Relaxed structures: Fm-3m Ca(111) on Immm K2PtS2(011)

6 cells of Ca(111) on 4 of K2PtS2(011), with [10-1] along [3-11]; the film is strained by +3.9% and +1.2% in the plane and −0.7% along its normal. The learned potential PET-MAD placed the film on the substrate, for up to three pairs of terminations. DFT then relaxed up to 6 Å on each side of the interface, with the rest of the substrate held and the rest of the film rigid, and the same atoms of each slab alone.

The interface (Ca24K32Pt16S32), relaxed in r2SCAN+rVV10:
104
Lattice="-5.4152 5.8401 0 -9.0253 -5.8401 0 0 0 46.08" pbc="T T F"
K -9.026 -4.552 7.074
K -10.831 1.288 7.074
K -7.221 1.288 7.074
K -3.611 1.288 7.074
S -10.834 -1.982 7.439
S -7.224 -1.982 7.439
S -3.614 -1.982 7.439
S -5.419 3.858 7.439
Pt -12.641 -1.1 8.684
Pt -9.031 -1.1 8.684
Pt -5.42 -1.1 8.684
Pt -1.81 -1.1 8.684
S -10.834 -0.167 9.909
S -7.224 -0.167 9.909
S -3.614 -0.167 9.909
S -5.419 5.673 9.909
K -10.831 -3.364 10.442
K -7.221 -3.364 10.442
K -9.026 2.476 10.442
K -5.416 2.476 10.442
K -12.635 -0.407 12.561
K -9.025 -0.407 12.561
K -5.415 -0.407 12.561
K -1.805 -0.407 12.561
S -9.025 -3.615 13.068
S -10.83 2.225 13.068
S -7.22 2.225 13.068
S -3.61 2.225 13.068
Pt -10.83 -2.688 14.291
Pt -7.22 -2.688 14.291
Pt -9.025 3.152 14.291
Pt -5.415 3.152 14.291
S -12.635 -1.76 15.515
S -9.025 -1.76 15.515
S -5.415 -1.76 15.515
S -7.22 4.08 15.515
K -9.025 -4.969 16.021
K -10.83 0.871 16.021
K -7.22 0.871 16.021
K -3.61 0.871 16.021
K -10.83 -1.983 18.185
K -7.22 -1.983 18.185
K -3.61 -1.983 18.185
K -5.415 3.857 18.185
S -12.635 0.649 18.691
S -9.025 0.649 18.691
S -5.415 0.649 18.691
S -1.805 0.648 18.691
Pt -9.025 -4.264 19.914
Pt -10.83 1.576 19.914
Pt -7.22 1.576 19.914
Pt -3.61 1.576 19.914
S -10.83 -3.336 21.138
S -7.22 -3.336 21.138
S -9.025 2.504 21.138
S -5.415 2.504 21.138
K -12.635 -0.705 21.644
K -9.025 -0.705 21.644
K -5.415 -0.705 21.644
K -1.805 -0.705 21.644
K -3.589 2.196 23.639
K -9.12 -3.817 23.775
K -10.91 2.272 23.798
K -7.288 2.347 23.787
S -5.227 4.719 24.107
S -10.88 -0.878 24.314
S -7.337 -0.727 24.451
S -3.891 -0.622 24.703
Pt -12.754 -0.11 25.632
Pt -9.225 -0.012 25.731
Pt -2.02 0.014 25.903
Pt -5.723 0.046 26.066
K -5.77 3.304 26.731
K -11.294 -2.743 26.837
K -7.572 -2.557 26.864
S -9.139 -5.191 26.991
K -3.864 -2.423 26.997
S -11.023 0.813 27.022
S -7.636 0.733 27.286
S -4.502 0.767 28.034
Ca -2.084 -0.009 29.038
Ca -12.8 0.412 29.225
Ca -9.196 1.282 29.58
Ca -6.134 -0.766 29.687
Ca -4.85 2.584 30.058
Ca -9.838 -2.335 30.308
Ca -5.994 -3.513 32.594
Ca -7.439 3.252 32.62
Ca -9.763 -4.757 32.809
Ca -12.327 -1.511 32.871
Ca -8.433 -0.44 32.935
Ca -4.557 0.362 32.939
Ca -8.049 -2.885 35.914
Ca -4.138 -1.912 35.914
Ca -10.757 0.035 35.914
Ca -6.846 1.008 35.914
Ca -2.935 1.981 35.914
Ca -5.642 4.901 35.914
Ca -10.311 -2.263 39.001
Ca -6.4 -1.289 39.001
Ca -2.489 -0.316 39.001
Ca -13.019 0.657 39.001
Ca -9.108 1.631 39.001
Ca -5.197 2.604 39.001

The strained slab of Fm-3m Ca(111) alone (Ca24), relaxed in r2SCAN+rVV10:
24
Lattice="-5.4152 5.8401 0 -9.0253 -5.8401 0 0 0 22.4" pbc="T T F"
Ca -9.487 -2.559 6.526
Ca -5.573 -1.587 6.53
Ca -1.669 -0.609 6.53
Ca -12.195 0.361 6.531
Ca -8.285 1.332 6.525
Ca -4.374 2.309 6.535
Ca -9.053 -4.856 9.623
Ca -11.758 -1.933 9.624
Ca -7.848 -0.963 9.62
Ca -3.941 0.013 9.623
Ca -10.554 1.957 9.621
Ca -6.649 2.932 9.617
Ca -7.412 -3.258 12.788
Ca -10.12 -0.338 12.788
Ca -6.209 0.636 12.788
Ca -2.298 1.609 12.788
Ca -8.916 3.556 12.788
Ca -5.005 4.529 12.788
Ca -9.674 -2.635 15.875
Ca -5.763 -1.662 15.875
Ca -1.852 -0.688 15.875
Ca -12.382 0.285 15.875
Ca -8.471 1.258 15.875
Ca -4.56 2.232 15.875
